Relaxed structures from a DFT study of these cases:
- SiH3Cl adsorbed on Si(110), with one H on each top Si atom
- the reaction Si-H* + SiH3Cl → Si-Cl* + SiH4 on Si(110), with one H on each top Si atom
- the reaction Si-H* + SiH3Cl → Si-SiH2Cl* + H2 on Si(110), with one H on each top Si atom
- the reaction Si-H* + SiH3Cl → Si-SiH3* + HCl on Si(110), with one H on each top Si atom

They can include metastable forms and reference structures, such as a clean host or a free molecule. Learned potentials proposed many of the starting structures, and made any amorphous part.

A slab (ClH27Si61), relaxed in r2SCAN+rVV10 with the first 24 atoms held:
89
Lattice="11.531 0 0 0 10.8715 0 0 0 27.5" pbc="T T F"
H 0 0.874 6
H 3.844 0.874 6
H 7.687 0.874 6
H 1.922 3.203 6
H 5.766 3.203 6
H 9.609 3.203 6
H 0 6.31 6
H 3.844 6.31 6
H 7.687 6.31 6
H 1.922 8.639 6
H 5.766 8.639 6
H 9.609 8.639 6
Si 0 0 7.214
Si 3.844 0 7.214
Si 7.687 0 7.214
Si 1.922 4.077 7.214
Si 5.766 4.077 7.214
Si 9.609 4.077 7.214
Si 0 5.436 7.214
Si 3.844 5.436 7.214
Si 7.687 5.436 7.214
Si 1.922 9.513 7.214
Si 5.766 9.513 7.214
Si 9.609 9.513 7.214
Si 0 1.359 9.129
Si 3.844 1.359 9.129
Si 7.687 1.359 9.129
Si 1.922 2.717 9.129
Si 5.766 2.717 9.127
Si 9.609 2.717 9.127
Si 0 6.796 9.129
Si 3.844 6.796 9.127
Si 7.687 6.796 9.129
Si 1.922 8.154 9.128
Si 5.766 8.154 9.129
Si 9.609 8.154 9.129
Si 3.845 0 11.049
Si 7.686 0 11.049
Si 1.922 4.077 11.048
Si 5.765 4.079 11.043
Si 9.609 4.078 11.045
Si 0 5.437 11.048
Si 3.843 5.436 11.044
Si 7.687 5.436 11.049
Si 1.922 9.513 11.048
Si 5.766 9.511 11.05
Si 9.608 9.512 11.05
Si -0.001 10.87 11.048
Si 0.001 1.359 12.966
Si 3.845 1.361 12.968
Si 7.685 1.362 12.967
Si 1.922 2.719 12.968
Si 5.764 2.724 12.963
Si 9.61 2.717 12.962
Si 0 6.796 12.968
Si 3.843 6.793 12.964
Si 7.687 6.788 12.975
Si 1.923 8.155 12.967
Si 5.766 8.151 12.97
Si 9.607 8.153 12.971
Si 1.922 4.086 14.879
Si 5.759 4.089 14.876
Si 9.614 4.081 14.873
Si 0.001 5.428 14.877
Si 3.839 5.434 14.879
Si 7.69 5.42 14.891
Si 1.923 9.522 14.878
Si 5.765 9.52 14.881
Si 9.608 9.524 14.88
Si 0 10.864 14.877
Si 3.845 10.865 14.879
Si 7.685 10.867 14.879
H 0.001 0.866 16.091
H 3.845 0.867 16.093
H 7.684 0.871 16.092
H 1.922 3.213 16.093
H 5.745 3.179 16.063
H 9.633 3.194 16.076
H 3.828 6.324 16.078
H 7.696 6.297 16.1
H 11.527 6.3 16.092
H 1.922 8.649 16.092
H 5.767 8.646 16.095
H 9.606 8.652 16.095
H 7.871 3.722 17.852
Cl 5.544 5.285 18.545
H 5.974 2.427 18.647
Si 6.769 3.659 18.835
H 7.302 3.726 20.212

A slab (ClH27Si61), relaxed in r2SCAN+rVV10 with the first 24 atoms held:
89
Lattice="11.531 0 0 0 10.8715 0 0 0 27.5" pbc="T T F"
H 0 0.874 6
H 3.844 0.874 6
H 7.687 0.874 6
H 1.922 3.203 6
H 5.766 3.203 6
H 9.609 3.203 6
H 0 6.31 6
H 3.844 6.31 6
H 7.687 6.31 6
H 1.922 8.639 6
H 5.766 8.639 6
H 9.609 8.639 6
Si 0 0 7.214
Si 3.844 0 7.214
Si 7.687 0 7.214
Si 1.922 4.077 7.214
Si 5.766 4.077 7.214
Si 9.609 4.077 7.214
Si 0 5.436 7.214
Si 3.844 5.436 7.214
Si 7.687 5.436 7.214
Si 1.922 9.513 7.214
Si 5.766 9.513 7.214
Si 9.609 9.513 7.214
Si 0 1.359 9.128
Si 3.844 1.359 9.129
Si 7.687 1.359 9.129
Si 1.922 2.717 9.128
Si 5.766 2.718 9.129
Si 9.609 2.718 9.129
Si 0 6.795 9.129
Si 3.844 6.796 9.127
Si 7.687 6.795 9.128
Si 1.922 8.154 9.129
Si 5.766 8.154 9.129
Si 9.609 8.154 9.129
Si 0 0 11.047
Si 3.845 0.001 11.05
Si 7.686 0.001 11.05
Si 1.922 4.077 11.046
Si 5.766 4.077 11.048
Si 9.609 4.077 11.048
Si 0 5.436 11.048
Si 3.844 5.435 11.044
Si 7.687 5.436 11.046
Si 1.923 9.514 11.049
Si 5.765 9.512 11.049
Si 9.608 9.513 11.048
Si -0.001 1.358 12.967
Si 3.846 1.361 12.97
Si 7.685 1.36 12.97
Si 1.922 2.716 12.964
Si 5.766 2.725 12.973
Si 9.609 2.718 12.969
Si 0 6.796 12.967
Si 3.844 6.792 12.962
Si 7.688 6.794 12.966
Si 1.923 8.153 12.968
Si 5.765 8.152 12.969
Si 9.608 8.154 12.967
Si 1.917 4.084 14.872
Si 5.77 4.091 14.888
Si 9.608 4.086 14.879
Si 3.841 5.424 14.873
Si 7.691 5.435 14.881
Si 11.529 5.429 14.877
Si 1.923 9.52 14.879
Si 5.765 9.517 14.882
Si 9.609 9.521 14.878
Si 0 10.862 14.878
Si 3.845 10.863 14.88
Si 7.686 10.862 14.88
H 0.001 0.864 16.091
H 3.844 0.866 16.094
H 7.687 0.863 16.094
H 1.909 3.205 16.082
H 5.773 3.205 16.091
H 9.61 3.214 16.093
H 0.003 6.3 16.092
H 3.825 6.318 16.07
H 7.706 6.321 16.084
H 1.923 8.647 16.093
H 5.763 8.642 16.094
H 9.611 8.646 16.091
H 3.829 3.611 17.922
H 2.819 5.737 18.519
Cl 5.713 5.706 18.533
Si 3.902 4.778 18.826
H 3.826 4.348 20.238

A slab (ClH27Si61), relaxed in r2SCAN+rVV10 with the first 24 atoms held:
89
Lattice="11.531 0 0 0 10.8715 0 0 0 27.5" pbc="T T F"
H 0 0.874 6
H 3.844 0.874 6
H 7.687 0.874 6
H 1.922 3.203 6
H 5.766 3.203 6
H 9.609 3.203 6
H 0 6.31 6
H 3.844 6.31 6
H 7.687 6.31 6
H 1.922 8.639 6
H 5.766 8.639 6
H 9.609 8.639 6
Si 0 0 7.214
Si 3.844 0 7.214
Si 7.687 0 7.214
Si 1.922 4.077 7.214
Si 5.766 4.077 7.214
Si 9.609 4.077 7.214
Si 0 5.436 7.214
Si 3.844 5.436 7.214
Si 7.687 5.436 7.214
Si 1.922 9.513 7.214
Si 5.766 9.513 7.214
Si 9.609 9.513 7.214
Si 0 1.359 9.128
Si 3.844 1.359 9.129
Si 7.687 1.359 9.129
Si 1.922 2.718 9.129
Si 5.766 2.717 9.129
Si 9.609 2.717 9.127
Si 0 6.796 9.129
Si 3.844 6.796 9.127
Si 7.687 6.796 9.128
Si 1.922 8.154 9.129
Si 5.766 8.154 9.129
Si 9.609 8.155 9.13
Si 0 -0.001 11.047
Si 3.845 0.001 11.05
Si 1.922 4.077 11.048
Si 5.765 4.077 11.048
Si 9.609 4.077 11.045
Si 0 5.436 11.048
Si 3.843 5.436 11.045
Si 7.687 5.435 11.045
Si 1.923 9.514 11.048
Si 5.766 9.513 11.049
Si 9.608 9.514 11.049
Si 7.686 0.002 11.05
Si 0 1.358 12.967
Si 3.846 1.361 12.971
Si 7.684 1.362 12.97
Si 1.922 2.717 12.968
Si 5.765 2.726 12.975
Si 9.61 2.716 12.962
Si 0 6.796 12.967
Si 3.843 6.794 12.964
Si 7.687 6.792 12.964
Si 1.922 8.154 12.967
Si 5.765 8.152 12.969
Si 9.608 8.153 12.969
Si 1.922 4.086 14.878
Si 5.761 4.093 14.892
Si 9.614 4.082 14.872
Si 0.001 5.428 14.876
Si 3.838 5.435 14.879
Si 7.691 5.424 14.875
Si 1.922 9.521 14.879
Si 5.766 9.517 14.883
Si 9.608 9.521 14.88
Si 0 10.862 14.878
Si 3.845 10.861 14.88
Si 7.686 10.863 14.88
H 0 0.865 16.091
H 3.844 0.863 16.094
H 7.687 0.866 16.094
H 1.921 3.213 16.092
H 5.759 3.208 16.096
H 9.623 3.2 16.079
H 3.817 6.326 16.077
H 7.71 6.318 16.074
H 11.527 6.3 16.092
H 1.92 8.646 16.092
H 5.769 8.64 16.094
H 9.607 8.647 16.093
H 7.812 3.881 17.868
Cl 5.699 5.74 18.506
H 8.57 6.033 18.7
Si 7.568 4.957 18.851
H 7.597 4.416 20.226

A slab (ClH27Si61), relaxed in r2SCAN+rVV10 with the first 24 atoms held:
89
Lattice="11.531 0 0 0 10.8715 0 0 0 27.5" pbc="T T F"
H 0 0.874 6
H 3.844 0.874 6
H 7.687 0.874 6
H 1.922 3.203 6
H 5.766 3.203 6
H 9.609 3.203 6
H 0 6.31 6
H 3.844 6.31 6
H 7.687 6.31 6
H 1.922 8.639 6
H 5.766 8.639 6
H 9.609 8.639 6
Si 0 0 7.214
Si 3.844 0 7.214
Si 7.687 0 7.214
Si 1.922 4.077 7.214
Si 5.766 4.077 7.214
Si 9.609 4.077 7.214
Si 0 5.436 7.214
Si 3.844 5.436 7.214
Si 7.687 5.436 7.214
Si 1.922 9.513 7.214
Si 5.766 9.513 7.214
Si 9.609 9.513 7.214
Si 0 1.359 9.129
Si 3.844 1.359 9.128
Si 7.687 1.359 9.128
Si 1.922 2.718 9.129
Si 5.766 2.718 9.127
Si 9.609 2.718 9.129
Si 0 6.795 9.128
Si 3.844 6.796 9.129
Si 7.688 6.795 9.13
Si 1.922 8.154 9.128
Si 5.766 8.154 9.13
Si 9.609 8.153 9.128
Si 1.922 4.078 11.048
Si 5.766 4.079 11.043
Si 9.609 4.078 11.048
Si 0 5.437 11.048
Si 3.844 5.438 11.048
Si 1.921 9.512 11.048
Si 9.609 9.511 11.049
Si -0.001 10.87 11.048
Si 3.844 10.869 11.046
Si 7.688 10.87 11.045
Si 7.687 5.438 11.051
Si 5.766 9.511 11.051
Si 0 1.359 12.967
Si 3.843 1.36 12.961
Si 7.688 1.36 12.961
Si 1.921 2.718 12.967
Si 5.765 2.717 12.957
Si 9.61 2.719 12.966
Si 0 6.793 12.969
Si 3.845 6.797 12.97
Si 7.686 6.79 12.978
Si 1.921 8.153 12.967
Si 5.768 8.157 12.977
Si 9.608 8.151 12.97
Si 7.693 0.001 14.875
Si 1.922 4.084 14.879
Si 5.762 4.079 14.868
Si 9.611 4.078 14.883
Si 3.844 5.426 14.877
Si 7.686 5.417 14.889
Si 11.53 5.425 14.879
Si 1.922 9.522 14.877
Si 5.768 9.533 14.886
Si 9.609 9.522 14.878
Si 0 10.865 14.879
Si 3.841 10.869 14.874
H 0.001 0.866 16.093
H 3.826 0.881 16.081
H 7.711 0.889 16.077
H 1.924 3.209 16.092
H 5.745 3.185 16.065
H 9.621 3.198 16.09
H 0 6.3 16.092
H 3.849 6.296 16.093
H 7.681 6.29 16.103
H 1.926 8.651 16.091
H 5.767 8.662 16.102
H 9.606 8.652 16.093
H 5.895 0.506 17.947
H 4.638 2.533 18.401
Cl 7.511 2.813 18.593
Si 5.792 1.704 18.806
H 5.671 1.311 20.226

A slab (ClH27Si61), relaxed in r2SCAN+rVV10 with the first 24 atoms held:
89
Lattice="11.531 0 0 0 10.8715 0 0 0 27.5" pbc="T T F"
H 0 0.874 6
H 3.844 0.874 6
H 7.687 0.874 6
H 1.922 3.203 6
H 5.766 3.203 6
H 9.609 3.203 6
H 0 6.31 6
H 3.844 6.31 6
H 7.687 6.31 6
H 1.922 8.639 6
H 5.766 8.639 6
H 9.609 8.639 6
Si 0 0 7.214
Si 3.844 0 7.214
Si 7.687 0 7.214
Si 1.922 4.077 7.214
Si 5.766 4.077 7.214
Si 9.609 4.077 7.214
Si 0 5.436 7.214
Si 3.844 5.436 7.214
Si 7.687 5.436 7.214
Si 1.922 9.513 7.214
Si 5.766 9.513 7.214
Si 9.609 9.513 7.214
Si 0 1.359 9.129
Si 3.844 1.359 9.129
Si 7.688 1.359 9.129
Si 1.922 2.718 9.128
Si 5.766 2.717 9.129
Si 9.609 2.717 9.128
Si 0 6.796 9.127
Si 3.844 6.796 9.128
Si 7.687 6.796 9.129
Si 1.922 8.154 9.129
Si 5.765 8.154 9.129
Si 9.609 8.155 9.129
Si 0.001 0.001 11.05
Si 3.843 0.001 11.049
Si 7.687 -0.001 11.048
Si 1.922 4.077 11.047
Si 5.765 4.077 11.048
Si 9.609 4.077 11.046
Si 0 5.435 11.045
Si 3.843 5.436 11.046
Si 7.687 5.436 11.048
Si 1.922 9.512 11.049
Si 5.765 9.514 11.048
Si 9.61 9.513 11.049
Si 0.002 1.361 12.97
Si 3.842 1.361 12.97
Si 7.686 1.358 12.967
Si 1.923 2.725 12.97
Si 5.765 2.718 12.969
Si 9.609 2.716 12.964
Si 0 6.791 12.965
Si 3.844 6.794 12.966
Si 7.687 6.796 12.967
Si 1.921 8.152 12.97
Si 5.764 8.155 12.967
Si 9.61 8.153 12.969
Si 1.927 4.09 14.886
Si 5.765 4.086 14.879
Si 9.604 4.083 14.873
Si 3.847 5.433 14.881
Si 7.686 5.429 14.877
Si 11.528 5.422 14.876
Si 1.921 9.518 14.882
Si 5.765 9.521 14.879
Si 9.611 9.521 14.88
Si 0.001 10.864 14.88
Si 3.842 10.862 14.88
Si 7.688 10.862 14.878
H 0.001 0.867 16.094
H 3.842 0.864 16.093
H 7.689 0.865 16.091
H 1.933 3.199 16.086
H 5.766 3.213 16.093
H 9.593 3.202 16.082
H 3.861 6.319 16.083
H 7.691 6.301 16.092
H 11.513 6.314 16.076
H 1.919 8.642 16.095
H 5.767 8.646 16.092
H 9.611 8.647 16.093
H 0.008 3.536 17.889
Cl 1.89 5.623 18.536
H 10.527 5.64 18.559
Si 0.086 4.678 18.824
H 0.03 4.205 20.223

A slab (ClH27Si61), relaxed in r2SCAN+rVV10 with the first 24 atoms held:
89
Lattice="11.531 0 0 0 10.8715 0 0 0 27.5" pbc="T T F"
H 0 0.874 6
H 3.844 0.874 6
H 7.687 0.874 6
H 1.922 3.203 6
H 5.766 3.203 6
H 9.609 3.203 6
H 0 6.31 6
H 3.844 6.31 6
H 7.687 6.31 6
H 1.922 8.639 6
H 5.766 8.639 6
H 9.609 8.639 6
Si 0 0 7.214
Si 3.844 0 7.214
Si 7.687 0 7.214
Si 1.922 4.077 7.214
Si 5.766 4.077 7.214
Si 9.609 4.077 7.214
Si 0 5.436 7.214
Si 3.844 5.436 7.214
Si 7.687 5.436 7.214
Si 1.922 9.513 7.214
Si 5.766 9.513 7.214
Si 9.609 9.513 7.214
Si 0 1.36 9.126
Si 3.844 1.36 9.13
Si 7.687 1.36 9.128
Si 1.922 2.718 9.129
Si 5.766 2.719 9.129
Si 9.609 2.718 9.129
Si 0 6.795 9.129
Si 3.844 6.795 9.128
Si 7.688 6.794 9.129
Si 1.922 8.153 9.127
Si 5.766 8.154 9.129
Si 9.609 8.153 9.129
Si 3.844 0 11.048
Si 7.687 -0.001 11.046
Si 1.922 4.077 11.049
Si 5.766 4.078 11.048
Si 9.61 4.077 11.049
Si 3.844 5.436 11.048
Si 1.922 9.512 11.044
Si 5.766 9.512 11.049
Si 9.609 9.512 11.049
Si 0 10.87 11.04
Si 0 5.437 11.05
Si 7.689 5.437 11.05
Si 0.001 1.353 12.959
Si 3.843 1.358 12.969
Si 7.687 1.36 12.964
Si 1.921 2.716 12.968
Si 5.765 2.718 12.967
Si 9.611 2.715 12.967
Si 0 6.798 12.97
Si 3.843 6.794 12.968
Si 7.69 6.796 12.971
Si 1.922 8.156 12.965
Si 5.766 8.153 12.97
Si 9.61 8.161 12.975
Si 1.92 4.083 14.879
Si 5.765 4.085 14.878
Si 9.612 4.082 14.878
Si 0 5.429 14.881
Si 3.842 5.427 14.878
Si 7.689 5.425 14.88
Si 1.925 9.516 14.88
Si 5.766 9.522 14.878
Si 9.607 9.529 14.89
Si 0.006 10.862 14.872
Si 3.844 10.863 14.881
Si 7.683 10.869 14.876
H 0.021 0.909 16.051
H 3.843 0.865 16.095
H 7.668 0.881 16.082
H 1.918 3.21 16.094
H 5.765 3.211 16.092
H 9.615 3.206 16.093
H -0.001 6.303 16.095
H 3.841 6.3 16.092
H 7.692 6.296 16.095
H 1.93 8.628 16.08
H 5.772 8.65 16.094
H 9.602 8.651 16.099
H 9.514 0.649 17.938
H 0.067 1.753 18.52
Cl 0.174 9.732 18.533
Si 10.692 0.627 18.831
H 10.27 0.678 20.246

A slab (H26Si61), relaxed in r2SCAN+rVV10 with the first 24 atoms held:
87
Lattice="11.531 0 0 0 10.8715 0 0 0 27.5" pbc="T T F"
H 0 0.874 6
H 3.844 0.874 6
H 7.687 0.874 6
H 1.922 3.203 6
H 5.766 3.203 6
H 9.609 3.203 6
H 0 6.31 6
H 3.844 6.31 6
H 7.687 6.31 6
H 1.922 8.639 6
H 5.766 8.639 6
H 9.609 8.639 6
Si 0 0 7.214
Si 3.844 0 7.214
Si 7.687 0 7.214
Si 1.922 4.077 7.214
Si 5.766 4.077 7.214
Si 9.609 4.077 7.214
Si 0 5.436 7.214
Si 3.844 5.436 7.214
Si 7.687 5.436 7.214
Si 1.922 9.513 7.214
Si 5.766 9.513 7.214
Si 9.609 9.513 7.214
Si 3.844 1.359 9.128
Si 7.689 1.358 9.129
Si 11.529 1.357 9.129
Si 1.921 2.716 9.128
Si 5.766 2.717 9.129
Si 9.609 2.718 9.128
Si -0.001 6.798 9.127
Si 3.844 6.799 9.126
Si 7.689 6.796 9.128
Si 1.921 8.154 9.128
Si 5.767 8.153 9.127
Si 9.609 8.157 9.139
Si 1.922 4.082 11.042
Si 5.762 4.084 11.042
Si 9.61 4.081 11.044
Si -0.001 5.441 11.046
Si 3.842 5.442 11.044
Si 7.688 5.439 11.047
Si 1.922 9.51 11.048
Si 5.768 9.509 11.046
Si 3.846 10.865 11.043
Si 7.689 10.869 11.047
Si 11.529 10.867 11.047
Si 9.609 9.505 11.075
Si 0.003 1.365 12.955
Si 3.846 1.353 12.958
Si 7.682 1.375 12.95
Si 1.929 2.712 12.951
Si 5.759 2.724 12.957
Si 9.611 2.722 12.96
Si 0.003 6.79 12.974
Si 3.843 6.795 12.969
Si 7.683 6.789 12.974
Si 9.606 8.143 13.011
Si 1.92 8.155 12.971
Si 5.765 8.154 12.968
Si 7.683 0.016 14.855
Si 11.523 0.007 14.865
Si 1.938 4.063 14.865
Si 5.764 4.076 14.877
Si 9.617 4.078 14.878
Si 0.02 5.401 14.868
Si 3.846 5.422 14.876
Si 7.689 5.412 14.876
Si 1.912 9.53 14.877
Si 5.768 9.53 14.871
Si 9.6 9.536 14.916
Si 3.841 10.866 14.874
H 3.844 0.873 16.084
H 7.678 0.881 16.076
H 11.527 0.88 16.079
H 1.938 3.187 16.077
H 5.759 3.197 16.085
H 9.614 3.198 16.087
H 0.057 6.264 16.084
H 3.837 6.292 16.092
H 7.683 6.284 16.09
H 1.904 8.659 16.093
H 5.77 8.657 16.084
Si 9.475 8.703 17.108
H 10.373 7.564 17.416
H 8.08 8.325 17.451
H 9.864 9.858 17.962

A slab (H26Si61), relaxed in r2SCAN+rVV10 with the first 24 atoms held:
87
Lattice="11.531 0 0 0 10.8715 0 0 0 27.5" pbc="T T F"
H 0 0.874 6
H 3.844 0.874 6
H 7.687 0.874 6
H 1.922 3.203 6
H 5.766 3.203 6
H 9.609 3.203 6
H 0 6.31 6
H 3.844 6.31 6
H 7.687 6.31 6
H 1.922 8.639 6
H 5.766 8.639 6
H 9.609 8.639 6
Si 0 0 7.214
Si 3.844 0 7.214
Si 7.687 0 7.214
Si 1.922 4.077 7.214
Si 5.766 4.077 7.214
Si 9.609 4.077 7.214
Si 0 5.436 7.214
Si 3.844 5.436 7.214
Si 7.687 5.436 7.214
Si 1.922 9.513 7.214
Si 5.766 9.513 7.214
Si 9.609 9.513 7.214
Si 3.844 1.359 9.127
Si 7.689 1.357 9.129
Si 11.529 1.358 9.129
Si 1.921 2.717 9.128
Si 5.767 2.717 9.127
Si 9.609 2.718 9.129
Si 3.844 6.798 9.126
Si 7.688 6.797 9.127
Si 11.529 6.796 9.127
Si 1.92 8.153 9.126
Si 5.767 8.155 9.128
Si 9.609 8.157 9.137
Si 11.528 0 11.049
Si 1.925 4.083 11.042
Si 5.765 4.08 11.042
Si 9.608 4.081 11.047
Si 0 5.437 11.045
Si 3.845 5.44 11.044
Si 7.688 5.44 11.045
Si 1.918 9.511 11.045
Si 5.766 9.512 11.048
Si 3.841 10.865 11.041
Si 7.69 10.869 11.049
Si 9.609 9.506 11.071
Si 5.758 2.708 12.95
Si 0.002 1.376 12.955
Si 3.84 1.351 12.957
Si 7.688 1.364 12.961
Si 1.928 2.721 12.956
Si 9.607 2.729 12.97
Si 0.004 6.79 12.969
Si 3.844 6.795 12.967
Si 7.683 6.791 12.971
Si 9.612 8.143 13.004
Si 1.923 8.155 12.966
Si 5.766 8.155 12.97
Si 0.001 0.01 14.857
Si 1.923 4.076 14.873
Si 5.747 4.059 14.861
Si 9.601 4.093 14.888
Si 0.005 5.42 14.876
Si 3.841 5.421 14.873
Si 7.657 5.407 14.868
Si 1.919 9.528 14.87
Si 5.773 9.527 14.878
Si 9.62 9.524 14.915
Si 3.846 10.865 14.874
Si 7.697 10.87 14.869
H 0.003 0.871 16.08
H 3.842 0.872 16.083
H 7.697 0.868 16.085
H 1.926 3.198 16.083
H 5.749 3.187 16.076
H 9.604 3.213 16.097
H 0.037 6.301 16.084
H 3.852 6.289 16.091
H 7.591 6.274 16.079
H 1.919 8.653 16.082
H 5.779 8.654 16.093
Si 9.761 8.598 17.077
H 9.288 7.202 17.22
H 11.173 8.666 17.536
H 8.942 9.47 17.962

A slab (ClH25Si61), relaxed in r2SCAN+rVV10 with the first 24 atoms held:
87
Lattice="11.531 0 0 0 10.8715 0 0 0 27.5" pbc="T T F"
H 0 0.874 6
H 3.844 0.874 6
H 7.687 0.874 6
H 1.922 3.203 6
H 5.766 3.203 6
H 9.609 3.203 6
H 0 6.31 6
H 3.844 6.31 6
H 7.687 6.31 6
H 1.922 8.639 6
H 5.766 8.639 6
H 9.609 8.639 6
Si 0 0 7.214
Si 3.844 0 7.214
Si 7.687 0 7.214
Si 1.922 4.077 7.214
Si 5.766 4.077 7.214
Si 9.609 4.077 7.214
Si 0 5.436 7.214
Si 3.844 5.436 7.214
Si 7.687 5.436 7.214
Si 1.922 9.513 7.214
Si 5.766 9.513 7.214
Si 9.609 9.513 7.214
Si 0.001 1.36 9.127
Si 3.842 1.36 9.126
Si 7.688 1.361 9.127
Si 1.922 2.72 9.135
Si 5.764 2.717 9.127
Si 9.61 2.719 9.128
Si 0.002 6.794 9.129
Si 3.842 6.794 9.129
Si 7.687 6.795 9.128
Si 1.921 8.155 9.13
Si 5.765 8.153 9.128
Si 9.61 8.153 9.127
Si 0 0.003 11.046
Si 3.843 0.001 11.044
Si 7.69 0.004 11.046
Si 5.762 4.077 11.045
Si 9.61 4.077 11.048
Si 0.003 5.434 11.048
Si 3.84 5.437 11.05
Si 7.685 5.43 11.042
Si 1.92 9.515 11.05
Si 5.768 9.518 11.043
Si 9.61 9.513 11.045
Si 1.922 4.072 11.066
Si 3.848 1.357 12.964
Si 7.689 1.36 12.968
Si 11.524 1.356 12.971
Si 1.922 2.707 12.995
Si 5.767 2.72 12.965
Si 9.609 2.724 12.971
Si 0.003 6.793 12.965
Si 3.844 6.811 12.959
Si 7.685 6.785 12.959
Si 9.605 8.14 12.953
Si 1.918 8.167 12.977
Si 5.772 8.156 12.958
Si 1.929 4.091 14.904
Si 5.763 4.091 14.872
Si 9.613 4.088 14.886
Si 0.002 5.436 14.882
Si 3.846 5.443 14.861
Si 7.689 5.429 14.877
Si 1.914 9.537 14.895
Si 5.769 9.512 14.872
Si 9.592 9.495 14.863
Si 11.498 10.849 14.871
Si 3.854 10.86 14.871
Si 7.687 10.858 14.874
H 11.422 0.849 16.079
H 3.902 0.878 16.073
H 7.696 0.852 16.092
H 5.758 3.215 16.083
H 9.612 3.208 16.094
H 0.005 6.328 16.077
H 3.841 6.3 16.087
H 7.682 6.309 16.085
H 5.767 8.638 16.085
H 9.594 8.626 16.079
H 1.921 8.66 16.105
Si 2.073 3.071 17.029
H 1.761 1.629 17.097
H 3.429 3.294 17.59
Cl 0.733 4.034 18.278
